Relaxed crystal structures

PaNiAs (P-6m2), relaxed in r2SCAN:
{"group": "P-6m2", "cell": {"a": 3.99, "c": 3.917}, "sites": [["Pa", "1a", 0, 0, 0], ["Ni", "1d", "1/3", "2/3", 0.5], ["As", "1f", "2/3", "1/3", 0.5]]}

Ni3Al2Si (P-3m1), relaxed in r2SCAN:
{"group": "P-3m1", "cell": {"a": 4, "c": 4.916}, "sites": [["Si", "1a", 0, 0, 0], ["Ni", "1b", 0, 0, 0.5], ["Al", "2d", "1/3", "2/3", 0.3379], ["Ni", "2d", "1/3", "2/3", 0.846]]}

NiIr2Sn3 (Cmmm), relaxed in r2SCAN:
{"group": "Cmmm", "cell": {"a": 5.641, "b": 9.155, "c": 4.405}, "sites": [["Sn", "2a", 0, 0, 0], ["Ni", "2b", 0.5, 0, 0], ["Ir", "4e", 0.25, 0.25, 0], ["Sn", "4j", 0, 0.3362, 0.5]]}

Ni3Al2Si (P4/mmm), relaxed in r2SCAN:
{"group": "P4/mmm", "cell": {"a": 2.839, "c": 8.502}, "sites": [["Si", "1a", 0, 0, 0], ["Ni", "2h", 0.5, 0.5, 0.151], ["Al", "2g", 0, 0, 0.3319], ["Ni", "1d", 0.5, 0.5, 0.5]]}

Ni2PtAl2Ge (P4/mmm), relaxed in r2SCAN:
{"group": "P4/mmm", "cell": {"a": 3.021, "c": 8.469}, "sites": [["Ge", "1a", 0, 0, 0], ["Ni", "2h", 0.5, 0.5, 0.1626], ["Al", "2g", 0, 0, 0.3197], ["Pt", "1d", 0.5, 0.5, 0.5]]}

NiZrTe (P4/nmm), relaxed in r2SCAN:
{"group": "P4/nmm", "origin": 2, "cell": {"a": 3.662, "c": 9.799}, "sites": [["Ni", "2a", 0.75, 0.25, 0], ["Zr", "2c", 0.25, 0.25, 0.1951], ["Te", "2c", 0.25, 0.25, 0.6591]]}

Ni2PtAl2Si (P-3m1), relaxed in r2SCAN:
{"group": "P-3m1", "cell": {"a": 4.086, "c": 5.178}, "sites": [["Si", "1a", 0, 0, 0], ["Pt", "1b", 0, 0, 0.5], ["Al", "2d", "1/3", "2/3", 0.3228], ["Ni", "2d", "1/3", "2/3", 0.8629]]}

Ni2RuSi3 (Pmm2), relaxed in r2SCAN:
{"group": "Pmm2", "cell": {"a": 3.122, "b": 2.97, "c": 7.581}, "sites": [["Si", "1a", 0, 0, 0], ["Ni", "1d", 0.5, 0.5, 0.1116], ["Ni", "1a", 0, 0, 0.3053], ["Si", "1d", 0.5, 0.5, 0.4327], ["Ru", "1a", 0, 0, 0.655], ["Si", "1d", 0.5, 0.5, 0.806]]}

NiSb2 (Pnnm), relaxed in r2SCAN:
{"group": "Pnnm", "cell": {"a": 5.162, "b": 6.317, "c": 3.887}, "sites": [["Ni", "2a", 0, 0, 0], ["Sb", "4g", 0.2208, 0.3594, 0]]}
